Relaxed crystal structures

Zr2Nb3Re (R-3m), relaxed in r2SCAN:
{"group": "R-3m", "cell": {"a": 5.566, "c": 13.04}, "sites": [["Zr", "6c", 0, 0, 0.3745], ["Nb", "9d", 0.5, 0, 0.5], ["Re", "3a", 0, 0, 0]]}

Zr2AuAl3 (R-3m), relaxed in r2SCAN:
{"group": "R-3m", "cell": {"a": 5.347, "c": 12.854}, "sites": [["Zr", "6c", 0, 0, 0.3765], ["Al", "9d", 0.5, 0, 0.5], ["Au", "3a", 0, 0, 0]]}

Zr2Pt3Al (R-3m), relaxed in r2SCAN:
{"group": "R-3m", "cell": {"a": 5.382, "c": 12.264}, "sites": [["Zr", "6c", 0, 0, 0.3772], ["Pt", "9d", 0.5, 0, 0.5], ["Al", "3a", 0, 0, 0]]}

Zr2Pt3Zn (R-3m), relaxed in r2SCAN:
{"group": "R-3m", "cell": {"a": 5.383, "c": 12.229}, "sites": [["Zr", "6c", 0, 0, 0.3769], ["Pt", "9d", 0.5, 0, 0.5], ["Zn", "3a", 0, 0, 0]]}

Zr2Ir3Si (R-3m), relaxed in r2SCAN:
{"group": "R-3m", "cell": {"a": 5.355, "c": 11.71}, "sites": [["Zr", "6c", 0, 0, 0.3737], ["Ir", "9d", 0.5, 0, 0.5], ["Si", "3a", 0, 0, 0]]}

Zr2Rh3Si (R-3m), relaxed in r2SCAN:
{"group": "R-3m", "cell": {"a": 5.322, "c": 11.652}, "sites": [["Zr", "6c", 0, 0, 0.3732], ["Rh", "9d", 0.5, 0, 0.5], ["Si", "3a", 0, 0, 0]]}

Zr2Ir3Al (R-3m), relaxed in r2SCAN:
{"group": "R-3m", "cell": {"a": 5.386, "c": 11.856}, "sites": [["Zr", "6c", 0, 0, 0.3729], ["Ir", "9d", 0.5, 0, 0.5], ["Al", "3a", 0, 0, 0]]}

Zr2Ir3Sn (R-3m), relaxed in r2SCAN:
{"group": "R-3m", "cell": {"a": 5.427, "c": 12.536}, "sites": [["Zr", "6c", 0, 0, 0.3749], ["Ir", "9d", 0.5, 0, 0.5], ["Sn", "3a", 0, 0, 0]]}

Zr2Pt3Si (R-3m), relaxed in r2SCAN:
{"group": "R-3m", "cell": {"a": 5.344, "c": 12.153}, "sites": [["Zr", "6c", 0, 0, 0.3763], ["Pt", "9d", 0.5, 0, 0.5], ["Si", "3a", 0, 0, 0]]}
